Relaxed structures from a DFT study of these cases:
- Ni in place of one Cu atom 1.0 Å below the Al-terminated θ-CuAl2(001) surface
- Ni in place of one Cu atom 3.5 Å below the Al-terminated θ-CuAl2(001) surface

They can include metastable forms, forms that only their symmetry keeps from distorting, and reference structures, such as a clean host or a free molecule. Many lattices were held, and may come from another functional. Learned potentials proposed many of the starting structures, and made any amorphous part.

A slab (48 Al, 19 Cu and 1 Ni atoms), relaxed in rev-vdW-DF2 with the first 24 atoms held:
68
Lattice="8.5418 0 0 0 8.5418 0 0 0 25.7" pbc="T T F"
Al 2.135 0.783 5.5
Al 5.054 2.135 5.5
Al 7.758 2.135 5.5
Al 2.135 3.488 5.5
Al 6.406 5.054 5.5
Al 0.783 6.406 5.5
Al 3.488 6.406 5.5
Al 6.406 7.758 5.5
Cu 0 0 6.717
Cu 4.271 0 6.717
Cu 0 4.271 6.717
Cu 4.271 4.271 6.717
Al 6.406 0.783 7.934
Al 0.783 2.135 7.934
Al 3.488 2.135 7.934
Al 6.406 3.488 7.934
Al 2.135 5.054 7.934
Al 5.054 6.406 7.934
Al 7.758 6.406 7.934
Al 2.135 7.758 7.934
Cu 0 0 9.15
Cu 4.271 0 9.15
Cu 0 4.271 9.15
Cu 4.271 4.271 9.15
Al 2.136 0.777 10.37
Al 5.046 2.134 10.371
Al 7.761 2.131 10.356
Al 2.139 3.492 10.356
Al 6.401 5.051 10.356
Al 0.778 6.411 10.357
Al 3.493 6.408 10.37
Al 6.405 7.766 10.37
Cu 8.541 4.27 11.539
Cu 4.27 0 11.569
Cu 8.541 0.001 11.566
Cu 4.27 4.272 11.566
Al 0.783 2.126 12.737
Al 6.395 3.486 12.735
Al 2.143 5.056 12.737
Al 7.756 6.416 12.736
Al 6.403 0.765 12.776
Al 3.504 2.134 12.775
Al 5.036 6.408 12.776
Al 2.135 7.776 12.775
Cu 8.539 4.271 13.924
Cu 4.269 0 14.012
Cu 8.539 0 14.005
Cu 4.268 4.271 14.005
Al 7.747 2.169 15.135
Al 2.099 3.48 15.137
Al 6.435 5.06 15.136
Al 0.785 6.374 15.137
Al 2.131 0.771 15.186
Al 5.039 2.136 15.188
Al 3.494 6.405 15.185
Al 6.404 7.769 15.188
Ni 8.537 4.272 16.358
Cu 4.268 0 16.525
Cu 8.538 0 16.493
Cu 4.265 4.268 16.493
Al 6.407 0.903 17.446
Al 3.36 2.137 17.445
Al 0.728 2.225 17.422
Al 6.491 3.535 17.421
Al 2.042 5.012 17.418
Al 7.793 6.318 17.418
Al 5.161 6.4 17.447
Al 2.128 7.643 17.447

A slab (48 Al, 19 Cu and 1 Ni atoms), relaxed in rev-vdW-DF2 with the first 24 atoms held:
68
Lattice="8.5418 0 0 0 8.5418 0 0 0 25.7" pbc="T T F"
Al 2.135 0.783 5.5
Al 5.054 2.135 5.5
Al 7.758 2.135 5.5
Al 2.135 3.488 5.5
Al 6.406 5.054 5.5
Al 0.783 6.406 5.5
Al 3.488 6.406 5.5
Al 6.406 7.758 5.5
Cu 0 0 6.717
Cu 4.271 0 6.717
Cu 0 4.271 6.717
Cu 4.271 4.271 6.717
Al 6.406 0.783 7.934
Al 0.783 2.135 7.934
Al 3.488 2.135 7.934
Al 6.406 3.488 7.934
Al 2.135 5.054 7.934
Al 5.054 6.406 7.934
Al 7.758 6.406 7.934
Al 2.135 7.758 7.934
Cu 0 0 9.15
Cu 4.271 0 9.15
Cu 0 4.271 9.15
Cu 4.271 4.271 9.15
Al 2.141 0.776 10.357
Al 5.055 2.132 10.367
Al 7.768 2.139 10.357
Al 2.133 3.489 10.367
Al 6.41 5.053 10.367
Al 0.776 6.403 10.356
Al 3.489 6.41 10.369
Al 6.403 7.766 10.357
Cu 0.001 0 11.538
Cu 4.273 0 11.565
Cu 0.002 4.271 11.564
Cu 4.272 4.271 11.555
Al 3.491 2.134 12.744
Al 6.41 3.487 12.742
Al 2.136 5.056 12.742
Al 5.057 6.408 12.743
Al 6.452 0.756 12.774
Al 0.76 2.092 12.773
Al 7.789 6.449 12.773
Al 2.095 7.786 12.771
Ni 0.002 0 13.974
Cu 4.274 0 13.977
Cu 0.003 4.27 13.975
Cu 4.273 4.271 13.968
Al 2.089 0.769 15.122
Al 5.067 2.137 15.134
Al 7.773 2.086 15.122
Al 2.14 3.476 15.131
Al 6.409 5.063 15.132
Al 3.481 6.405 15.133
Al 0.774 6.455 15.121
Al 6.459 7.769 15.124
Cu 0.003 4.27 16.436
Cu 4.274 4.27 16.438
Cu 4.274 8.54 16.438
Cu 0.003 -0.001 16.484
Al 6.398 0.836 17.431
Al 0.842 2.147 17.428
Al 3.46 2.131 17.423
Al 6.413 3.455 17.421
Al 2.135 5.083 17.42
Al 5.094 6.407 17.419
Al 7.712 6.392 17.431
Al 2.151 7.701 17.429
